Relaxed structures: F-43m GaSb(110) on Pnma SrV2O6(001)

4 cells of GaSb(110) on 3 of SrV2O6(001), with [1-11] along [1-10]; the film is strained by +3.4% and −3.1% in the plane and +0.3% along its normal. The learned potential PET-MAD placed the film on the substrate, for up to three pairs of terminations. DFT then relaxed up to 6 Å on each side of the interface, with the rest of the substrate held and the rest of the film rigid, and the same atoms of each slab alone.

The interface (44 Ga, 108 O, 44 Sb, 18 Sr and 36 V atoms), relaxed in r2SCAN+rVV10:
250
Lattice="3.6458 9.6631 0 -10.9373 0 0 0 0 56" pbc="T T F"
O -6.378 5.756 6.829
O -2.732 5.756 6.829
O 0.914 5.756 6.829
O -4.557 7.846 7.229
O -0.911 7.846 7.229
O 2.735 7.846 7.229
V -6.378 7.253 7.539
V -2.732 7.253 7.539
V 0.914 7.253 7.539
O -8.2 1.723 7.596
O -4.554 1.723 7.596
O -0.908 1.723 7.596
O -6.38 9.375 7.561
O -2.734 9.375 7.561
O 0.912 9.375 7.561
V -8.197 0.059 7.979
V -4.552 0.059 7.979
V -0.906 0.059 7.979
Sr -6.381 3.503 8.02
Sr -2.735 3.503 8.02
Sr 0.911 3.503 8.02
O -6.378 6.96 9.128
O -2.732 6.96 9.128
O 0.914 6.96 9.128
O -8.201 4.526 9.484
O -4.555 4.526 9.484
O -0.909 4.526 9.484
O -4.553 9.489 9.613
O -0.907 9.489 9.613
O 2.739 9.489 9.613
O -10.023 2.119 10.03
O -6.377 2.119 10.03
O -2.731 2.119 10.03
V -8.204 4.864 11.101
V -4.558 4.864 11.101
V -0.912 4.864 11.101
Sr -6.379 8.419 11.136
Sr -2.733 8.419 11.136
Sr 0.913 8.419 11.136
O -8.201 6.506 11.337
O -4.555 6.506 11.337
O -0.909 6.506 11.337
V -6.381 2.475 11.6
V -2.736 2.475 11.6
V 0.91 2.475 11.6
O -6.379 4.525 11.567
O -2.734 4.525 11.567
O 0.912 4.525 11.567
O -8.202 2.96 11.886
O -4.557 2.96 11.886
O -0.911 2.96 11.886
O -10.026 0.998 12.407
O -6.38 0.998 12.407
O -2.734 0.998 12.407
O -4.557 8.665 12.965
O -0.911 8.665 12.965
O 2.734 8.665 12.965
O -6.38 6.711 13.512
O -2.734 6.711 13.512
O 0.911 6.711 13.512
O -8.203 5.145 13.803
O -4.557 5.145 13.803
O -0.911 5.145 13.803
V -8.203 7.193 13.801
V -4.557 7.193 13.801
V -0.911 7.193 13.801
O -6.38 3.147 14.014
O -2.734 3.147 14.014
O 0.911 3.147 14.014
Sr -8.203 1.269 14.205
Sr -4.557 1.269 14.205
Sr -0.911 1.269 14.205
V -6.38 4.801 14.268
V -2.734 4.801 14.268
V 0.911 4.801 14.268
O -4.557 7.565 15.377
O -0.911 7.565 15.377
O 2.734 7.565 15.377
O -10.026 0.264 15.748
O -6.38 0.264 15.748
O -2.734 0.264 15.748
O -6.38 5.096 15.893
O -2.734 5.096 15.893
O 0.911 5.096 15.893
O -8.203 2.733 16.265
O -4.557 2.733 16.265
O -0.911 2.733 16.265
Sr -8.203 6.101 17.436
Sr -4.557 6.101 17.436
Sr -0.911 6.101 17.436
V -6.38 9.632 17.373
V -2.734 9.632 17.373
V 0.911 9.632 17.373
O -6.38 7.979 17.627
O -2.734 7.979 17.627
O 0.911 7.979 17.627
O -8.203 0.314 17.839
O -4.557 0.314 17.839
O -0.911 0.314 17.839
V -8.203 2.361 17.84
V -4.557 2.361 17.84
V -0.911 2.361 17.84
O -10.026 1.88 18.129
O -6.38 1.88 18.129
O -2.734 1.88 18.129
O -8.203 3.834 18.676
O -4.557 3.834 18.676
O -0.911 3.834 18.676
O -6.38 5.83 19.234
O -2.734 5.83 19.234
O 0.911 5.83 19.234
O -4.558 7.788 19.78
O -0.911 7.79 19.767
O 2.736 7.793 19.784
V -2.734 7.3 20.048
V 0.909 7.306 20.045
V -6.377 7.308 20.056
O -2.738 9.349 20.123
O -6.379 9.363 20.093
O 0.913 9.364 20.089
O -0.914 1.679 20.339
O -8.165 1.698 20.39
O -4.597 1.696 20.372
Sr -6.373 3.61 20.435
Sr -2.732 3.533 20.474
Sr 0.901 3.551 20.48
V -8.21 0.037 20.582
V -4.553 0.035 20.562
V -0.909 0.03 20.58
O -2.726 6.911 21.613
O 0.904 6.947 21.62
O -6.376 6.95 21.63
O -8.197 4.671 21.839
O -4.527 4.612 21.904
O -0.947 4.654 21.917
O -4.599 9.348 22.206
O -0.874 9.344 22.185
O 2.741 9.355 22.218
O -10.088 2.005 22.651
O -2.753 2.077 22.708
V -8.212 4.944 23.47
V -4.551 4.951 23.525
V -0.896 4.963 23.54
Sr -2.728 8.366 23.534
Sr 0.91 8.365 23.583
Sr -6.378 8.34 23.666
O -6.306 1.257 23.88
O -6.388 4.534 23.874
O 0.911 4.541 23.866
O -8.223 6.585 23.926
O -4.552 6.603 23.91
O -0.87 6.611 23.939
O -2.711 4.62 24.018
V 0.898 2.575 24.143
V -2.726 2.686 24.19
O -8.219 3.142 24.346
O -0.899 3.119 24.502
O -4.54 3.244 24.534
V -6.372 2.699 24.625
O -9.996 1.097 25.212
O -2.788 1.243 25.312
O -6.5 2.459 26.288
Ga -10.25 1.565 27.035
Sb -5.961 6.253 26.967
Sb -2.26 8.627 26.988
Sb 1.344 4.115 27.139
Sb -2.052 0.986 27.166
Ga -6.977 3.842 27.529
Ga -3.426 6.379 27.672
Ga 0.23 8.46 27.743
Sb -9.488 0.097 29.219
Ga -6.793 0.031 29.314
Ga -3.188 2.399 29.276
Ga -6.718 7.264 29.28
Sb -2.19 4.84 29.401
Sb -5.849 2.478 29.463
Ga 0.501 4.773 29.48
Sb 1.514 7.204 29.581
Ga -10.411 1.18 31.495
Sb -2.177 1.274 31.498
Sb -5.851 6.125 31.53
Sb -2.223 8.494 31.515
Sb -9.47 3.619 31.614
Ga -6.783 3.671 31.605
Ga -3.174 6.036 31.567
Ga 0.464 8.523 31.616
Sb -9.483 0.037 33.721
Ga -6.792 0.013 33.72
Ga -3.146 2.429 33.72
Sb -5.837 2.453 33.721
Ga 0.5 4.844 33.72
Sb -2.191 4.869 33.721
Ga -6.792 7.26 33.72
Sb 1.455 7.285 33.721
Ga -10.437 1.221 35.887
Sb -2.191 1.245 35.888
Ga -6.792 3.636 35.887
Sb -9.483 3.661 35.888
Sb -5.837 6.077 35.888
Ga -3.146 6.052 35.887
Sb -2.191 8.493 35.888
Ga 0.5 8.468 35.887
Sb -9.483 0.037 38.055
Ga -6.792 0.013 38.054
Ga -3.146 2.429 38.054
Sb -5.837 2.453 38.055
Ga 0.5 4.844 38.054
Sb -2.191 4.869 38.055
Ga -6.792 7.26 38.054
Sb 1.455 7.285 38.055
Ga -10.437 1.221 40.221
Sb -2.191 1.245 40.222
Ga -6.792 3.636 40.221
Sb -9.483 3.661 40.222
Sb -5.837 6.077 40.222
Ga -3.146 6.052 40.221
Sb -2.191 8.493 40.222
Ga 0.5 8.468 40.221
Sb -9.483 0.037 42.389
Ga -6.792 0.013 42.388
Ga -3.146 2.429 42.388
Sb -5.837 2.453 42.389
Ga 0.5 4.844 42.388
Sb -2.191 4.869 42.389
Ga -6.792 7.26 42.388
Sb 1.455 7.285 42.389
Ga -10.45 1.231 44.539
Ga -6.804 3.647 44.539
Ga -3.158 6.063 44.539
Ga 0.487 8.479 44.539
Sb -2.206 1.264 44.574
Sb -9.497 3.68 44.574
Sb -5.851 6.096 44.574
Sb -2.206 8.512 44.574
Sb -9.477 0.032 46.69
Sb -5.831 2.448 46.69
Sb -2.185 4.864 46.69
Sb 1.461 7.279 46.69
Ga -3.132 2.41 46.811
Ga 0.513 4.826 46.811
Ga -6.778 7.242 46.811
Ga -3.132 9.658 46.811
Ga 0.24 1.614 48.382
Ga -7.052 4.03 48.382
Ga -3.406 6.446 48.382
Ga 0.24 8.862 48.382
Sb -2.291 1.445 49.157
Sb 1.355 3.861 49.157
Sb -5.937 6.277 49.157
Sb -2.291 8.693 49.157

The strained slab of F-43m GaSb(110) alone (44 Ga and 44 Sb atoms), relaxed in r2SCAN+rVV10:
88
Lattice="3.6458 9.6631 0 -10.9373 0 0 0 0 35.84" pbc="T T F"
Sb -2.288 1.466 6.822
Sb 1.357 3.882 6.821
Sb -5.934 6.296 6.823
Sb -2.288 8.713 6.822
Ga 0.253 1.628 7.583
Ga -7.04 4.044 7.584
Ga -3.393 6.46 7.583
Ga 0.253 8.876 7.583
Ga -6.78 0.005 9.172
Ga -3.135 2.421 9.172
Ga 0.511 4.836 9.172
Ga -6.781 7.252 9.172
Sb -9.475 0.046 9.284
Sb -5.829 2.462 9.284
Sb -2.183 4.878 9.284
Sb 1.462 7.293 9.284
Ga -10.452 1.247 11.443
Sb -2.207 1.279 11.397
Sb -9.499 3.694 11.397
Ga -6.806 3.662 11.443
Sb -5.853 6.11 11.398
Ga -3.16 6.078 11.443
Sb -2.207 8.526 11.398
Ga 0.485 8.494 11.443
Ga -6.794 0.029 13.586
Sb -9.485 0.053 13.587
Ga -3.149 2.445 13.586
Sb -5.84 2.469 13.587
Sb -2.194 4.885 13.587
Ga 0.497 4.86 13.586
Ga -6.794 7.276 13.586
Sb 1.452 7.301 13.587
Ga -10.44 1.237 15.753
Sb -2.194 1.261 15.754
Sb -9.485 3.677 15.754
Ga -6.794 3.652 15.753
Sb -5.84 6.093 15.754
Ga -3.149 6.068 15.753
Sb -2.194 8.509 15.754
Ga 0.497 8.484 15.753
Ga -6.794 0.029 17.92
Sb -9.485 0.053 17.921
Ga -3.149 2.445 17.92
Sb -5.84 2.469 17.921
Sb -2.194 4.885 17.921
Ga 0.497 4.86 17.92
Ga -6.794 7.276 17.92
Sb 1.452 7.301 17.921
Ga -10.44 1.237 20.087
Sb -2.194 1.261 20.088
Sb -9.485 3.677 20.088
Ga -6.794 3.652 20.087
Sb -5.84 6.093 20.088
Ga -3.149 6.068 20.087
Sb -2.194 8.509 20.088
Ga 0.497 8.484 20.087
Ga -6.794 0.029 22.254
Sb -9.485 0.053 22.255
Ga -3.149 2.445 22.254
Sb -5.84 2.469 22.255
Sb -2.194 4.885 22.255
Ga 0.497 4.86 22.254
Ga -6.794 7.276 22.254
Sb 1.452 7.301 22.255
Ga -10.453 1.247 24.405
Sb -2.208 1.28 24.44
Sb -9.5 3.696 24.44
Ga -6.807 3.663 24.405
Sb -5.854 6.112 24.44
Ga -3.161 6.079 24.405
Sb -2.208 8.528 24.44
Ga 0.485 8.495 24.405
Sb -9.479 0.048 26.556
Sb -5.834 2.464 26.556
Sb -2.188 4.88 26.556
Sb 1.458 7.295 26.556
Ga -6.781 0.011 26.677
Ga -3.135 2.427 26.677
Ga 0.511 4.842 26.677
Ga -6.781 7.258 26.677
Ga 0.237 1.63 28.248
Ga -7.055 4.046 28.248
Ga -3.409 6.462 28.248
Ga 0.237 8.878 28.248
Sb -2.294 1.462 29.023
Sb 1.352 3.877 29.023
Sb -5.939 6.293 29.023
Sb -2.294 8.709 29.023
